Relaxed surfaces of NaSiGeN3 (P21)

Miller indices refer to the conventional cell with roughly a = 5.6 Å, b = 5.0 Å, c = 5.6 Å, beta = 119.7°. A slab's termination, or an adsorbate's site, needn't be the most stable one. Unless it was free, the lattice is the bulk crystal's, which may come from another functional.

A (001) slab (6 Ge, 18 N, 6 Na and 6 Si atoms), relaxed in r2SCAN+rVV10:
36
Lattice="4.9789 0 0 0 5.5904 0 0 0 27.7871" pbc="T T F"
Na 1.174 4.442 7.114
N 1.701 1.323 7.421
N 3.905 4.776 7.841
Ge 3.327 0.838 7.875
N 4.315 2.144 8.683
Si 1.063 1.84 8.931
Si 3.535 3.674 9.077
N 1.822 3.402 9.359
N 1.335 0.781 10.239
Ge 1.051 4.632 10.547
N 4.216 4.162 10.624
Na 3.731 0.97 10.804
N 1.733 4.244 12.25
Na 1.207 1.872 12.318
Ge 3.534 3.798 12.329
N 3.818 2.105 12.802
N 4.335 5.044 13.483
Si 1.053 4.696 13.799
Si 3.542 0.947 13.989
N 1.846 0.599 14.304
N 1.329 3.538 14.985
N 4.222 1.399 15.538
Ge 1.045 1.845 15.458
Na 3.696 3.771 15.469
Na 1.242 4.672 16.983
Ge 3.54 1.011 17.24
N 1.727 1.48 17.163
N 3.825 4.862 17.548
N 4.312 2.24 18.428
Si 1.045 1.969 18.71
Si 3.553 3.803 18.856
N 1.826 3.499 19.104
N 1.415 0.867 19.946
Ge 0.837 4.805 19.913
N 4.19 4.319 20.366
Na 3.664 1.2 20.673

A (100) slab (6 Ge, 18 N, 6 Na and 6 Si atoms), relaxed in r2SCAN+rVV10:
36
Lattice="4.9789 0 0 0 5.592 0 0 0 27.9717" pbc="T T F"
Na 1.177 1.071 7.183
N 1.805 4.279 7.454
N 3.918 0.663 7.882
Si 3.317 4.724 7.929
N 4.216 3.522 8.723
Ge 1.051 3.799 9.04
Ge 3.527 1.853 9.172
N 1.713 2.081 9.504
N 1.324 4.939 10.411
Si 1.051 0.984 10.704
N 4.323 1.437 10.825
Na 3.722 4.665 10.906
N 1.839 1.354 12.245
Si 3.54 1.77 12.374
Na 1.207 3.686 12.386
N 3.824 3.365 12.812
N 4.231 0.636 13.524
Ge 1.051 0.951 13.892
Ge 3.54 4.586 14.079
N 1.742 4.901 14.448
N 1.334 2.172 15.16
Na 3.696 1.851 15.586
Si 1.05 3.767 15.598
N 4.329 4.182 15.727
Na 1.233 0.872 17.066
N 1.833 4.099 17.147
Si 3.54 4.553 17.268
N 3.813 0.598 17.56
N 4.203 3.455 18.468
Ge 1.037 3.683 18.8
Ge 3.54 1.737 18.932
N 1.726 2.014 19.249
Si 0.827 0.812 20.043
N 1.428 4.873 20.09
N 4.295 1.258 20.518
Na 3.667 4.465 20.788

A (001) slab (10 Ge, 30 N, 10 Na and 10 Si atoms), relaxed in r2SCAN+rVV10 with the first 24 atoms held:
60
Lattice="4.9789 0 0 0 5.5904 0 0 0 37.5036" pbc="T T F"
Si 3.529 0.94 13.963
N 1.827 0.623 14.279
N 1.32 3.573 15.038
Ge 1.036 1.859 15.444
N 4.211 1.402 15.51
Na 3.684 3.791 15.519
N 1.722 1.472 17.135
Na 1.195 4.673 17.126
Ge 3.526 1.014 17.202
N 3.81 4.891 17.607
N 4.317 2.251 18.366
Si 1.04 1.934 18.683
Si 3.529 3.761 18.821
N 1.827 3.444 19.137
N 1.32 0.804 19.896
Ge 1.036 4.681 20.302
Na 3.684 1.022 20.377
N 4.211 4.223 20.368
Na 1.195 1.904 21.985
N 1.722 4.293 21.993
Ge 3.526 3.836 22.06
N 3.81 2.122 22.465
N 4.317 5.072 23.224
Si 1.04 4.755 23.541
Na 1.161 4.428 7.117
N 1.69 1.32 7.417
N 3.889 4.767 7.841
Ge 3.314 0.83 7.873
N 4.305 2.135 8.683
Si 1.053 1.828 8.93
Si 3.524 3.664 9.079
N 1.813 3.388 9.367
N 1.329 0.763 10.232
N 4.204 4.157 10.625
Ge 1.04 4.618 10.556
Na 3.721 0.957 10.79
Na 1.196 1.865 12.291
Ge 3.523 3.788 12.33
N 1.718 4.231 12.264
N 3.818 2.091 12.777
N 4.32 5.028 13.488
Si 1.042 4.7 13.816
Si 3.532 0.995 23.688
N 1.83 0.667 24.015
N 1.329 3.604 24.726
N 4.208 1.464 25.24
Ge 1.034 1.907 25.173
Na 3.685 3.83 25.213
Na 1.232 4.738 26.714
Ge 3.53 1.077 26.948
N 1.715 1.538 26.879
N 3.818 4.932 27.272
N 4.302 2.307 28.137
Si 1.034 2.031 28.424
Si 3.543 3.867 28.574
N 1.816 3.56 28.82
Ge 0.825 4.865 29.631
N 1.399 0.928 29.663
N 4.179 4.375 30.087
Na 3.651 1.267 30.387
